Relaxed structures from a DFT study of Ta(NtBu)(NEt2)3 adsorbed on Si(100)-(2×1), with one H on each dimer atom

They can include metastable forms and reference structures, such as a clean host or a free molecule. Learned potentials proposed many of the starting structures, and made any amorphous part.

A slab (C16H87N4Si112Ta), relaxed in r2SCAN+rVV10 with the first 64 atoms held:
220
Lattice="15.3747 0 0 0 15.3747 0 0 0 34" pbc="T T F"
H 1.139 0 5.006
H 2.704 0 5.006
H 4.983 0 5.006
H 6.548 0 5.006
H 8.827 0 5.006
H 10.392 0 5.006
H 12.671 0 5.006
H 14.235 0 5.006
H 1.137 3.844 5
H 2.707 3.844 5
H 4.98 3.844 5
H 6.551 3.844 5
H 8.824 3.844 5
H 10.395 3.844 5
H 12.668 3.844 5
H 14.238 3.844 5
H 1.139 7.687 5.006
H 2.704 7.687 5.006
H 4.983 7.687 5.006
H 6.548 7.687 5.006
H 8.827 7.687 5.006
H 10.392 7.687 5.006
H 12.671 7.687 5.006
H 14.235 7.687 5.006
H 1.137 11.531 5
H 2.707 11.531 5
H 4.98 11.531 5
H 6.551 11.531 5
H 8.824 11.531 5
H 10.395 11.531 5
H 12.668 11.531 5
H 14.238 11.531 5
Si 0 0 5.928
Si 3.844 0 5.928
Si 7.687 0 5.928
Si 11.531 0 5.928
Si 0 3.844 5.928
Si 3.844 3.844 5.928
Si 7.687 3.844 5.928
Si 11.531 3.844 5.928
Si 0 7.687 5.928
Si 3.844 7.687 5.928
Si 7.687 7.687 5.928
Si 11.531 7.687 5.928
Si 0 11.531 5.928
Si 3.844 11.531 5.928
Si 7.687 11.531 5.928
Si 11.531 11.531 5.928
Si 0 1.922 7.287
Si 3.844 1.922 7.287
Si 7.687 1.922 7.287
Si 11.531 1.922 7.287
Si 0 5.766 7.287
Si 3.844 5.766 7.287
Si 7.687 5.766 7.287
Si 11.531 5.766 7.287
Si 0 9.609 7.287
Si 3.844 9.609 7.287
Si 7.687 9.609 7.287
Si 11.531 9.609 7.287
Si 0 13.453 7.287
Si 3.844 13.453 7.287
Si 7.687 13.453 7.287
Si 11.531 13.453 7.287
Si 1.923 1.957 8.646
Si 5.766 1.958 8.648
Si 9.608 1.958 8.647
Si 13.453 1.955 8.643
Si 1.923 5.732 8.644
Si 5.766 5.733 8.649
Si 9.608 5.731 8.646
Si 13.452 5.73 8.642
Si 1.921 9.642 8.642
Si 5.766 9.64 8.645
Si 9.608 9.639 8.644
Si 13.453 9.642 8.641
Si 1.921 13.423 8.642
Si 5.766 13.423 8.645
Si 9.609 13.423 8.643
Si 13.453 13.42 8.641
Si 1.923 0.002 9.918
Si 5.767 0.003 9.922
Si 9.607 0.002 9.92
Si 13.454 -0.001 9.915
Si 1.921 7.687 9.916
Si 5.766 7.687 9.925
Si 9.606 7.685 9.92
Si 13.452 7.686 9.91
Si 1.925 3.845 10.092
Si 5.768 3.846 10.097
Si 9.602 3.845 10.096
Si 13.453 3.843 10.086
Si 1.918 11.533 10.078
Si 5.765 11.531 10.082
Si 9.612 11.532 10.078
Si 13.453 11.531 10.079
Si 0 -0.001 11.232
Si 3.844 0.003 11.235
Si 7.688 0.006 11.242
Si 3.839 7.69 11.236
Si 7.688 7.682 11.245
Si 11.533 7.688 11.226
Si 15.371 7.684 11.226
Si 11.533 15.372 11.23
Si 0 3.844 11.489
Si 3.847 3.85 11.5
Si 7.684 3.849 11.512
Si 11.531 3.843 11.487
Si 3.837 11.533 11.476
Si 7.692 11.532 11.476
Si 11.534 11.53 11.479
Si 15.373 11.531 11.48
Si 0 1.811 12.726
Si 3.845 1.812 12.736
Si 11.535 1.809 12.724
Si 3.845 5.886 12.74
Si 11.534 5.878 12.72
Si 15.373 5.877 12.726
Si 3.832 9.511 12.72
Si 7.694 9.509 12.72
Si 11.534 9.501 12.717
Si 15.369 9.498 12.711
Si 0 13.559 12.724
Si 3.84 13.557 12.719
Si 7.689 13.555 12.72
Si 11.535 13.557 12.72
Si 7.687 1.812 12.753
Si 7.679 5.883 12.763
Si 1.92 1.197 13.945
Si 9.621 1.184 13.946
Si 13.454 1.2 13.946
Si 1.916 6.491 13.948
Si 9.623 6.494 13.949
Si 13.451 6.486 13.945
Si 1.909 8.9 13.939
Si 5.763 8.931 13.93
Si 9.616 8.902 13.943
Si 13.453 8.894 13.941
Si 5.764 14.147 13.939
Si 1.921 14.164 13.944
Si 9.612 14.154 13.939
Si 13.453 14.167 13.944
Si 5.759 1.176 13.955
Si 5.752 6.528 13.97
H 1.912 1.725 15.341
H 13.451 1.735 15.34
H 1.905 5.949 15.34
H 9.674 5.97 15.343
H 13.448 5.952 15.34
H 9.636 9.445 15.334
H 13.455 9.434 15.333
H 1.872 9.453 15.322
H 5.768 9.503 15.306
H 1.923 13.628 15.338
H 5.762 13.609 15.333
H 9.614 13.618 15.334
H 13.452 13.63 15.338
H 5.737 1.668 15.363
H 9.659 1.688 15.35
H 6.83 3.855 15.43
H 5.723 6.049 15.38
H 4.591 3.828 16.068
H 8.287 3.234 16.212
C 7.454 3.932 16.324
H 7.85 4.947 16.374
H 8.212 7.633 16.663
H 3.895 8.404 16.67
H 3.76 5.133 16.904
H 6.509 7.87 16.989
H 7.591 10.048 16.979
C 4.333 4.217 17.066
H 2.557 2.982 17.232
C 7.501 7.94 17.448
H 3.074 9.799 17.393
H 6.282 2.597 17.564
C 6.653 3.632 17.584
H 2.128 6.859 17.593
C 3.816 9.017 17.572
H 10.196 7.203 17.653
C 3.464 3.203 17.801
N 5.545 4.558 17.798
C 7.767 9.39 17.833
H 4.784 9.49 17.75
H 3.994 2.262 17.962
H 9.787 5.524 18.012
H 8.797 9.544 18.158
H 1.288 8.226 18.345
H 7.339 3.676 18.441
C 9.982 6.501 18.461
C 2.069 7.475 18.492
N 7.535 7.004 18.566
H 7.103 9.693 18.646
H 3.173 3.603 18.776
C 3.424 8.14 18.766
N 4.418 7.127 18.965
Ta 5.84 6.06 19.082
H 10.878 6.426 19.079
H 1.788 6.833 19.329
C 8.792 6.957 19.301
H 9.019 7.936 19.746
H 2.578 9.793 19.904
C 3.328 9.007 20.027
H 8.665 6.273 20.146
H 4.293 9.473 20.236
H 5.649 2.754 20.3
H 7.61 4.273 20.485
H 3.05 8.394 20.887
N 5.918 5.422 20.956
C 6.814 4.304 21.243
C 6.109 2.953 21.27
H 6.813 2.149 21.495
H 4.208 6.295 21.755
H 5.322 2.933 22.025
C 5.153 5.881 22.112
H 7.335 4.484 22.193
H 6.077 7.82 22.296
H 4.905 5.029 22.758
C 5.901 6.939 22.915
H 6.869 6.566 23.256
H 5.327 7.24 23.795

A slab (C16H87N4Si112Ta), relaxed in r2SCAN+rVV10 with the first 64 atoms held:
220
Lattice="15.3747 0 0 0 15.3747 0 0 0 34" pbc="T T F"
H 1.139 0 5.006
H 2.704 0 5.006
H 4.983 0 5.006
H 6.548 0 5.006
H 8.827 0 5.006
H 10.392 0 5.006
H 12.671 0 5.006
H 14.235 0 5.006
H 1.137 3.844 5
H 2.707 3.844 5
H 4.98 3.844 5
H 6.551 3.844 5
H 8.824 3.844 5
H 10.395 3.844 5
H 12.668 3.844 5
H 14.238 3.844 5
H 1.139 7.687 5.006
H 2.704 7.687 5.006
H 4.983 7.687 5.006
H 6.548 7.687 5.006
H 8.827 7.687 5.006
H 10.392 7.687 5.006
H 12.671 7.687 5.006
H 14.235 7.687 5.006
H 1.137 11.531 5
H 2.707 11.531 5
H 4.98 11.531 5
H 6.551 11.531 5
H 8.824 11.531 5
H 10.395 11.531 5
H 12.668 11.531 5
H 14.238 11.531 5
Si 0 0 5.928
Si 3.844 0 5.928
Si 7.687 0 5.928
Si 11.531 0 5.928
Si 0 3.844 5.928
Si 3.844 3.844 5.928
Si 7.687 3.844 5.928
Si 11.531 3.844 5.928
Si 0 7.687 5.928
Si 3.844 7.687 5.928
Si 7.687 7.687 5.928
Si 11.531 7.687 5.928
Si 0 11.531 5.928
Si 3.844 11.531 5.928
Si 7.687 11.531 5.928
Si 11.531 11.531 5.928
Si 0 1.922 7.287
Si 3.844 1.922 7.287
Si 7.687 1.922 7.287
Si 11.531 1.922 7.287
Si 0 5.766 7.287
Si 3.844 5.766 7.287
Si 7.687 5.766 7.287
Si 11.531 5.766 7.287
Si 0 9.609 7.287
Si 3.844 9.609 7.287
Si 7.687 9.609 7.287
Si 11.531 9.609 7.287
Si 0 13.453 7.287
Si 3.844 13.453 7.287
Si 7.687 13.453 7.287
Si 11.531 13.453 7.287
Si 1.921 1.953 8.645
Si 5.767 1.956 8.641
Si 9.609 1.954 8.643
Si 13.453 1.952 8.643
Si 1.922 5.734 8.645
Si 5.766 5.735 8.643
Si 9.609 5.733 8.644
Si 13.452 5.734 8.643
Si 1.922 9.643 8.646
Si 5.765 9.644 8.645
Si 9.609 9.641 8.644
Si 13.453 9.643 8.646
Si 1.922 13.42 8.647
Si 5.765 13.419 8.645
Si 9.609 13.418 8.643
Si 13.453 13.417 8.645
Si 1.922 0 9.923
Si 5.769 0.003 9.914
Si 1.921 7.689 9.921
Si 5.764 7.689 9.919
Si 9.607 7.687 9.918
Si 13.453 7.688 9.919
Si 9.612 15.373 9.915
Si 13.454 15.371 9.917
Si 1.922 3.843 10.084
Si 5.769 3.845 10.08
Si 9.61 3.844 10.084
Si 13.449 3.843 10.08
Si 1.921 11.531 10.09
Si 5.763 11.531 10.09
Si 9.609 11.53 10.086
Si 13.457 11.531 10.091
Si 3.851 0.006 11.231
Si 3.844 7.691 11.237
Si 7.686 7.688 11.236
Si 11.529 7.685 11.232
Si 15.373 7.688 11.237
Si 7.691 15.372 11.229
Si 11.532 15.372 11.232
Si 15.372 15.367 11.238
Si 3.85 3.846 11.479
Si 7.689 3.845 11.484
Si 11.531 3.842 11.486
Si 15.368 3.842 11.478
Si 0.004 11.532 11.5
Si 3.842 11.533 11.494
Si 7.687 11.53 11.489
Si 11.531 11.53 11.487
Si 3.852 1.822 12.724
Si 7.693 1.812 12.718
Si 11.532 1.81 12.725
Si 15.366 1.814 12.717
Si 3.847 5.871 12.721
Si 7.686 5.874 12.729
Si 11.529 5.872 12.726
Si 15.37 5.867 12.721
Si 0 9.497 12.739
Si 3.84 9.501 12.738
Si 7.685 9.5 12.732
Si 11.528 9.497 12.725
Si 0.009 13.562 12.746
Si 3.846 13.571 12.723
Si 7.689 13.563 12.726
Si 11.532 13.561 12.726
Si 1.919 1.222 13.923
Si 5.775 1.205 13.94
Si 9.61 1.203 13.944
Si 13.451 1.2 13.949
Si 1.921 6.46 13.936
Si 5.764 6.481 13.949
Si 9.609 6.482 13.947
Si 13.451 6.477 13.946
Si 1.92 8.862 13.948
Si 9.609 8.89 13.948
Si 13.446 8.885 13.946
Si 1.936 14.195 13.948
Si 5.768 14.173 13.944
Si 9.611 14.17 13.947
Si 5.763 8.89 13.953
Si 13.451 14.165 13.952
H 5.805 1.745 15.331
H 9.607 1.741 15.338
H 13.441 1.741 15.341
H 1.897 1.769 15.312
H 1.922 5.924 15.331
H 5.761 5.942 15.341
H 9.609 5.946 15.341
H 13.452 5.941 15.34
H 5.763 9.422 15.35
H 9.612 9.425 15.342
H 13.427 9.416 15.341
H 5.774 13.638 15.338
H 9.61 13.636 15.342
H 13.431 13.626 15.346
H 1.922 9.347 15.356
H 2 13.722 15.362
H 1.089 11.545 15.675
H 3.438 11.674 15.778
H 3.894 2.297 16.668
C 0.907 11.864 16.715
H 0.175 12.676 16.662
H 14.8 15.13 16.815
H 3.309 15.28 16.776
C 3.297 11.574 16.872
H 1.117 0.132 17.025
H 14.785 10.326 17.019
H 3.098 10.506 17.047
H 15.28 2.213 17.164
H 5.408 11.337 17.239
H 4.949 0.141 17.317
N 2.158 12.381 17.276
H 4.838 13.002 17.401
C 0.309 10.709 17.51
C 0.157 0.105 17.561
C 3.903 0.341 17.593
C 3.669 1.847 17.636
H 1.013 9.881 17.612
C 4.579 11.958 17.584
H 2.63 2.07 17.885
C 15.175 1.52 18.001
H 12.919 14.581 17.969
H 13.464 12.921 18.242
H 14.145 1.583 18.355
H 4.306 2.331 18.377
H 0.04 11.044 18.514
H 4.478 11.82 18.665
C 13.246 13.873 18.734
N 0.276 14.517 18.654
H 0.459 1.845 18.808
Ta 2.069 13.697 18.824
N 3.564 15.018 18.832
H 6.36 15.118 18.967
H 12.412 13.722 19.421
C 14.469 14.378 19.494
H 5.791 13.673 19.813
C 5.834 14.763 19.856
C 4.43 15.347 19.964
H 14.227 15.333 19.979
H 4.496 1.062 20.084
H 14.724 13.677 20.29
N 2.123 12.918 20.425
H 1.732 10.267 20.507
H 6.43 15.049 20.725
H 3.947 14.963 20.863
H 4.06 11.122 20.961
H 0.33 11.081 21.215
C 1.377 10.816 21.381
C 2.217 12.081 21.585
C 3.684 11.692 21.813
H 4.298 12.587 21.926
H 1.434 10.161 22.254
H 0.659 13.152 22.645
H 3.791 11.081 22.712
C 1.698 12.857 22.802
H 2.289 13.762 22.952
H 1.754 12.248 23.708

A slab (C16H87N4Si112Ta), relaxed in r2SCAN+rVV10 with the first 64 atoms held:
220
Lattice="15.3747 0 0 0 15.3747 0 0 0 34" pbc="T T F"
H 1.139 0 5.006
H 2.704 0 5.006
H 4.983 0 5.006
H 6.548 0 5.006
H 8.827 0 5.006
H 10.392 0 5.006
H 12.671 0 5.006
H 14.235 0 5.006
H 1.137 3.844 5
H 2.707 3.844 5
H 4.98 3.844 5
H 6.551 3.844 5
H 8.824 3.844 5
H 10.395 3.844 5
H 12.668 3.844 5
H 14.238 3.844 5
H 1.139 7.687 5.006
H 2.704 7.687 5.006
H 4.983 7.687 5.006
H 6.548 7.687 5.006
H 8.827 7.687 5.006
H 10.392 7.687 5.006
H 12.671 7.687 5.006
H 14.235 7.687 5.006
H 1.137 11.531 5
H 2.707 11.531 5
H 4.98 11.531 5
H 6.551 11.531 5
H 8.824 11.531 5
H 10.395 11.531 5
H 12.668 11.531 5
H 14.238 11.531 5
Si 0 0 5.928
Si 3.844 0 5.928
Si 7.687 0 5.928
Si 11.531 0 5.928
Si 0 3.844 5.928
Si 3.844 3.844 5.928
Si 7.687 3.844 5.928
Si 11.531 3.844 5.928
Si 0 7.687 5.928
Si 3.844 7.687 5.928
Si 7.687 7.687 5.928
Si 11.531 7.687 5.928
Si 0 11.531 5.928
Si 3.844 11.531 5.928
Si 7.687 11.531 5.928
Si 11.531 11.531 5.928
Si 0 1.922 7.287
Si 3.844 1.922 7.287
Si 7.687 1.922 7.287
Si 11.531 1.922 7.287
Si 0 5.766 7.287
Si 3.844 5.766 7.287
Si 7.687 5.766 7.287
Si 11.531 5.766 7.287
Si 0 9.609 7.287
Si 3.844 9.609 7.287
Si 7.687 9.609 7.287
Si 11.531 9.609 7.287
Si 0 13.453 7.287
Si 3.844 13.453 7.287
Si 7.687 13.453 7.287
Si 11.531 13.453 7.287
Si 1.922 1.956 8.644
Si 5.765 1.955 8.644
Si 9.61 1.956 8.646
Si 13.452 1.957 8.647
Si 1.921 5.734 8.645
Si 5.766 5.731 8.643
Si 9.609 5.73 8.645
Si 13.453 5.732 8.647
Si 1.923 9.642 8.642
Si 5.765 9.643 8.641
Si 9.61 9.639 8.645
Si 13.452 9.639 8.646
Si 1.922 13.42 8.643
Si 5.765 13.421 8.642
Si 9.609 13.421 8.643
Si 13.452 13.421 8.645
Si 1.922 0 9.916
Si 5.763 0 9.917
Si 9.609 0 9.919
Si 13.451 0.002 9.921
Si 1.921 7.689 9.917
Si 5.766 7.688 9.911
Si 9.612 7.682 9.92
Si 13.452 7.685 9.925
Si 1.92 3.845 10.088
Si 5.764 3.843 10.085
Si 9.613 3.845 10.092
Si 13.45 3.845 10.094
Si 1.923 11.531 10.082
Si 5.765 11.532 10.081
Si 9.607 11.531 10.081
Si 13.453 11.53 10.083
Si 0.002 0 11.231
Si 3.842 0 11.235
Si 11.529 0.002 11.24
Si 0.002 7.694 11.238
Si 3.847 7.686 11.227
Si 7.685 7.691 11.228
Si 11.53 7.674 11.244
Si 7.685 15.372 11.23
Si 0 3.848 11.493
Si 3.842 3.844 11.489
Si 7.686 3.843 11.485
Si 11.532 3.847 11.506
Si 0.002 11.53 11.482
Si 3.845 11.532 11.481
Si 7.685 11.53 11.483
Si 11.528 11.529 11.479
Si 0.002 1.812 12.726
Si 3.841 1.812 12.73
Si 7.682 1.81 12.723
Si 11.528 1.812 12.742
Si 0.001 5.883 12.731
Si 3.845 5.877 12.725
Si 7.681 5.878 12.716
Si 0.001 9.508 12.733
Si 3.848 9.5 12.715
Si 7.685 9.501 12.724
Si 11.527 9.5 12.716
Si 0.002 13.558 12.72
Si 3.843 13.56 12.726
Si 7.684 13.559 12.723
Si 11.53 13.556 12.724
Si 11.537 5.874 12.765
Si 1.919 1.196 13.947
Si 5.764 1.202 13.947
Si 9.598 1.191 13.945
Si 13.458 1.187 13.938
Si 1.926 6.494 13.943
Si 5.765 6.485 13.945
Si 9.59 6.492 13.947
Si 1.932 8.902 13.942
Si 5.763 8.893 13.944
Si 9.608 8.899 13.943
Si 13.445 8.912 13.944
Si 1.92 14.164 13.944
Si 5.764 14.169 13.946
Si 9.606 14.16 13.942
Si 13.454 14.158 13.94
Si 13.471 6.504 13.971
H 1.92 1.718 15.346
H 5.767 1.738 15.342
H 9.562 1.707 15.344
H 13.482 1.698 15.335
H 5.768 5.948 15.339
H 1.938 5.962 15.336
H 9.527 5.965 15.342
H 1.969 9.444 15.33
H 5.76 9.431 15.337
H 9.61 9.441 15.335
H 13.407 9.48 15.32
H 1.918 13.629 15.339
H 5.766 13.632 15.34
H 9.604 13.626 15.337
H 13.458 13.627 15.336
H 13.533 5.988 15.368
H 11.317 4.513 15.739
H 12.826 3.747 16.264
H 11.292 2.861 16.353
H 0.186 3.27 16.424
C 11.759 3.84 16.477
H 11.511 6.614 16.476
H 15.225 8.171 16.593
H 2.588 3.921 16.69
H 0.375 4.968 16.813
C 0.493 3.961 17.225
H 15.181 1.239 17.29
H 0.445 9.704 17.263
H 1.867 6.971 17.543
C 15.216 8.818 17.474
C 1.961 3.728 17.563
C 11.66 6.786 17.554
H 12.383 7.6 17.637
H 13.501 1.603 17.692
H 9.953 8.104 17.667
H 14.186 9.135 17.652
H 2.148 2.699 17.878
C 11.564 4.353 17.899
C 14.486 1.399 18.117
H 10.493 4.435 18.132
H 9.573 6.438 18.087
N 12.253 5.611 18.177
C 10.335 7.214 18.173
H 2.464 8.487 18.244
N 14.965 3.85 18.366
H 2.272 4.397 18.368
C 1.823 7.619 18.421
H 11.95 3.584 18.584
H 14.432 0.469 18.687
C 0.376 8.053 18.688
N 14.931 6.899 18.907
C 14.936 2.544 19.018
Ta 13.985 5.411 19.149
H 10.465 7.449 19.232
H 2.217 7.064 19.275
H 0.545 2.304 19.447
H 0.929 9.858 19.774
H 14.256 2.612 19.875
C 0.326 8.959 19.925
H 14.67 9.257 20.128
H 12.144 3.823 20.682
H 0.708 8.428 20.799
N 13.703 5.153 21.108
H 0.904 6.038 21.132
H 11.072 5.998 21.224
C 12.512 4.423 21.525
C 11.379 5.316 22.018
H 0.825 4.551 22.085
C 0.558 5.61 22.075
C 14.428 5.782 22.211
H 12.786 3.698 22.308
H 10.515 4.719 22.32
H 14.184 6.85 22.284
H 11.696 5.911 22.876
H 1.083 6.111 22.892
H 14.1 5.322 23.153

A slab (C16H87N4Si112Ta), relaxed in r2SCAN+rVV10 with the first 64 atoms held:
220
Lattice="15.3747 0 0 0 15.3747 0 0 0 34" pbc="T T F"
H 1.139 0 5.006
H 2.704 0 5.006
H 4.983 0 5.006
H 6.548 0 5.006
H 8.827 0 5.006
H 10.392 0 5.006
H 12.671 0 5.006
H 14.235 0 5.006
H 1.137 3.844 5
H 2.707 3.844 5
H 4.98 3.844 5
H 6.551 3.844 5
H 8.824 3.844 5
H 10.395 3.844 5
H 12.668 3.844 5
H 14.238 3.844 5
H 1.139 7.687 5.006
H 2.704 7.687 5.006
H 4.983 7.687 5.006
H 6.548 7.687 5.006
H 8.827 7.687 5.006
H 10.392 7.687 5.006
H 12.671 7.687 5.006
H 14.235 7.687 5.006
H 1.137 11.531 5
H 2.707 11.531 5
H 4.98 11.531 5
H 6.551 11.531 5
H 8.824 11.531 5
H 10.395 11.531 5
H 12.668 11.531 5
H 14.238 11.531 5
Si 0 0 5.928
Si 3.844 0 5.928
Si 7.687 0 5.928
Si 11.531 0 5.928
Si 0 3.844 5.928
Si 3.844 3.844 5.928
Si 7.687 3.844 5.928
Si 11.531 3.844 5.928
Si 0 7.687 5.928
Si 3.844 7.687 5.928
Si 7.687 7.687 5.928
Si 11.531 7.687 5.928
Si 0 11.531 5.928
Si 3.844 11.531 5.928
Si 7.687 11.531 5.928
Si 11.531 11.531 5.928
Si 0 1.922 7.287
Si 3.844 1.922 7.287
Si 7.687 1.922 7.287
Si 11.531 1.922 7.287
Si 0 5.766 7.287
Si 3.844 5.766 7.287
Si 7.687 5.766 7.287
Si 11.531 5.766 7.287
Si 0 9.609 7.287
Si 3.844 9.609 7.287
Si 7.687 9.609 7.287
Si 11.531 9.609 7.287
Si 0 13.453 7.287
Si 3.844 13.453 7.287
Si 7.687 13.453 7.287
Si 11.531 13.453 7.287
Si 1.921 1.954 8.645
Si 5.766 1.953 8.643
Si 9.609 1.956 8.643
Si 13.453 1.955 8.645
Si 1.92 5.735 8.644
Si 5.767 5.73 8.641
Si 9.609 5.732 8.642
Si 13.454 5.735 8.646
Si 1.921 9.643 8.645
Si 5.766 9.643 8.643
Si 9.609 9.642 8.643
Si 13.454 9.642 8.646
Si 1.921 13.42 8.645
Si 5.766 13.42 8.644
Si 9.609 13.421 8.643
Si 13.454 13.419 8.646
Si 1.92 -0.001 9.92
Si 5.764 -0.001 9.919
Si 9.609 0.002 9.916
Si 13.453 0 9.919
Si 1.917 7.689 9.92
Si 5.769 7.685 9.912
Si 9.61 7.686 9.914
Si 13.457 7.689 9.923
Si 1.918 3.845 10.084
Si 5.767 3.842 10.082
Si 9.612 3.845 10.085
Si 13.453 3.845 10.087
Si 1.921 11.532 10.089
Si 5.765 11.532 10.085
Si 9.608 11.533 10.083
Si 13.457 11.53 10.09
Si -0.001 -0.001 11.238
Si 7.688 0.002 11.232
Si 11.529 0.002 11.232
Si 0.001 7.696 11.249
Si 3.847 7.683 11.221
Si 7.69 7.686 11.229
Si 11.53 7.684 11.23
Si 3.842 15.373 11.236
Si 3.844 3.842 11.478
Si 7.69 3.845 11.483
Si 11.532 3.847 11.49
Si 15.372 3.847 11.49
Si 0.003 11.527 11.499
Si 3.845 11.531 11.487
Si 7.687 11.532 11.486
Si 11.529 11.533 11.483
Si -0.001 1.815 12.729
Si 3.841 1.817 12.723
Si 7.69 1.817 12.724
Si 11.53 1.814 12.727
Si -0.001 5.877 12.735
Si 3.842 5.87 12.712
Si 7.69 5.875 12.723
Si 11.533 5.878 12.733
Si 3.846 9.492 12.71
Si 7.691 9.499 12.722
Si 11.527 9.5 12.715
Si -0.001 13.561 12.734
Si 3.842 13.561 12.733
Si 7.688 13.564 12.726
Si 11.527 13.563 12.724
Si 0.011 9.503 12.757
Si 1.922 1.211 13.948
Si 5.765 1.218 13.939
Si 9.609 1.206 13.947
Si 13.451 1.206 13.948
Si 1.93 6.475 13.944
Si 5.761 6.474 13.932
Si 9.608 6.486 13.948
Si 5.765 8.885 13.929
Si 9.61 8.894 13.945
Si 13.44 8.902 13.948
Si 1.921 14.179 13.95
Si 5.766 14.188 13.938
Si 9.608 14.172 13.948
Si 13.447 14.172 13.945
Si 13.453 6.492 13.957
Si 1.949 8.878 13.956
H 1.926 1.744 15.343
H 5.764 1.746 15.336
H 9.607 1.742 15.341
H 13.45 1.739 15.343
H 1.943 5.936 15.337
H 5.75 5.921 15.319
H 9.604 5.952 15.343
H 5.767 9.427 15.319
H 9.61 9.434 15.338
H 13.384 9.451 15.334
H 9.608 13.635 15.341
H 13.429 13.637 15.338
H 1.921 13.657 15.348
H 5.776 13.681 15.339
H 13.45 5.959 15.352
H 2.041 9.364 15.365
H 0.238 10.797 15.867
H 0.04 8.571 16.39
H 4.106 12.311 16.378
H 6.506 11.514 16.506
H 1.629 11.678 16.48
H 4.265 10.614 16.743
C 0.752 11.103 16.792
H 6.359 7.532 16.941
H 4.104 8.5 16.989
H 14.918 12.885 17.024
C 4.445 11.616 17.162
H 3.943 14.356 17.303
C 0.216 8.838 17.448
C 5.94 11.794 17.397
N 1.202 9.903 17.503
C 15.208 12.007 17.607
H 6.188 12.831 17.631
H 4.058 6.902 17.683
H 1.57 7.188 17.796
H 14.617 9.183 17.832
H 2.275 14.084 17.825
C 4.439 7.919 17.86
C 5.963 7.889 17.892
H 14.296 11.488 17.909
H 15.244 6.822 18.123
H 6.366 8.885 18.082
C 0.64 7.592 18.201
H 6.269 11.171 18.231
C 3.3 14.225 18.177
N 3.626 11.76 18.363
H 0.344 12.347 18.511
H 6.332 7.22 18.672
H 3.341 15.149 18.756
Ta 2.67 10.107 18.889
C 3.739 13.046 19.039
N 3.827 8.489 19.059
H 0.798 7.805 19.262
H 4.771 13.21 19.38
H 4.268 5.723 19.574
H 3.119 12.992 19.934
H 2.663 6.228 20.115
C 3.732 6.321 20.315
C 4.161 7.784 20.296
H 5.241 7.845 20.488
N 2.003 10.4 20.515
H 14.752 10.938 20.499
H 14.987 9.247 20.96
H 3.671 8.319 21.109
H 3.937 5.886 21.295
C 15.083 10.279 21.303
H 0.952 12.718 21.363
C 1.167 10.583 21.666
C 1.285 12.034 22.147
H 14.426 10.421 22.165
H 1.548 8.596 22.446
H 2.323 12.268 22.391
C 1.628 9.633 22.779
H 2.669 9.833 23.038
H 0.671 12.202 23.036
H 1.015 9.757 23.675

The free adsorbate (C16H39N4Ta), relaxed in r2SCAN+rVV10:
60
C16H39N4Ta
Ta 0.051 -0.063 0.06
C -3.764 1.219 -0.208
C -2.419 1.952 -0.308
C -2.274 2.575 -1.702
C -2.356 3.051 0.76
N -1.359 1.013 -0.086
H -3.821 0.43 -0.96
H -4.598 1.908 -0.362
H -3.867 0.759 0.776
H -3.083 3.283 -1.902
H -2.298 1.796 -2.467
H -1.323 3.104 -1.781
H -1.401 3.576 0.705
H -2.448 2.612 1.755
H -3.162 3.776 0.621
C -2.319 -2.885 -1.194
C -1.462 -1.881 -1.958
N -0.232 -1.541 -1.252
C 0.879 -2.441 -1.547
C 1.608 -2.087 -2.839
H -2.621 -2.461 -0.234
H -1.769 -3.808 -0.999
H -3.22 -3.143 -1.757
H -2.035 -0.966 -2.119
H -1.222 -2.283 -2.952
H 0.52 -3.48 -1.587
H 1.601 -2.416 -0.72
H 0.928 -2.108 -3.691
H 2.421 -2.79 -3.038
H 2.027 -1.083 -2.761
C 4.074 -0.091 -0.372
C 3.012 0.741 0.343
N 1.768 0.863 -0.407
C 1.806 1.847 -1.485
C 1.704 3.289 -0.999
H 4.993 -0.136 0.217
H 4.324 0.333 -1.346
H 3.719 -1.11 -0.535
H 3.42 1.736 0.568
H 2.792 0.287 1.315
H 2.721 1.718 -2.079
H 0.975 1.642 -2.168
H 2.534 3.552 -0.342
H 1.712 3.984 -1.841
H 0.775 3.425 -0.442
C 0.092 0.709 3.943
C -0.673 -0.296 3.089
N 0.093 -0.73 1.926
C 0.988 -1.856 2.179
C 0.281 -3.207 2.188
H -0.488 0.997 4.822
H 0.306 1.606 3.359
H 1.042 0.296 4.289
H -1.6 0.158 2.735
H -0.954 -1.164 3.699
H 1.772 -1.874 1.407
H 1.527 -1.699 3.123
H 0.987 -4.016 2.388
H -0.495 -3.241 2.953
H -0.192 -3.384 1.22
